Relaxed crystal structures

YZr3O (Pm-3m), relaxed in r2SCAN:
{"group": "Pm-3m", "cell": {"a": 4.629}, "sites": [["Y", "1a", 0, 0, 0], ["Zr", "3c", 0, 0.5, 0.5], ["O", "1b", 0.5, 0.5, 0.5]]}

YHf3O (Pm-3m), relaxed in r2SCAN:
{"group": "Pm-3m", "cell": {"a": 4.59}, "sites": [["Y", "1a", 0, 0, 0], ["Hf", "3c", 0, 0.5, 0.5], ["O", "1b", 0.5, 0.5, 0.5]]}

YHf3 (Pm-3m), relaxed in r2SCAN:
{"group": "Pm-3m", "cell": {"a": 4.599}, "sites": [["Y", "1a", 0, 0, 0], ["Hf", "3c", 0, 0.5, 0.5]]}

ScTi3O (Pm-3m), relaxed in r2SCAN:
{"group": "Pm-3m", "cell": {"a": 4.236}, "sites": [["Sc", "1a", 0, 0, 0], ["Ti", "3c", 0, 0.5, 0.5], ["O", "1b", 0.5, 0.5, 0.5]]}

Ti4O (Pm-3m), relaxed in r2SCAN:
{"group": "Pm-3m", "cell": {"a": 4.147}, "sites": [["Ti", "1a", 0, 0, 0], ["Ti", "3c", 0, 0.5, 0.5], ["O", "1b", 0.5, 0.5, 0.5]]}

Zr4O (Pm-3m), relaxed in r2SCAN:
{"group": "Pm-3m", "cell": {"a": 4.548}, "sites": [["Zr", "1a", 0, 0, 0], ["Zr", "3c", 0, 0.5, 0.5], ["O", "1b", 0.5, 0.5, 0.5]]}

ScHf3O (Pm-3m), relaxed in r2SCAN:
{"group": "Pm-3m", "cell": {"a": 4.511}, "sites": [["Sc", "1a", 0, 0, 0], ["Hf", "3c", 0, 0.5, 0.5], ["O", "1b", 0.5, 0.5, 0.5]]}
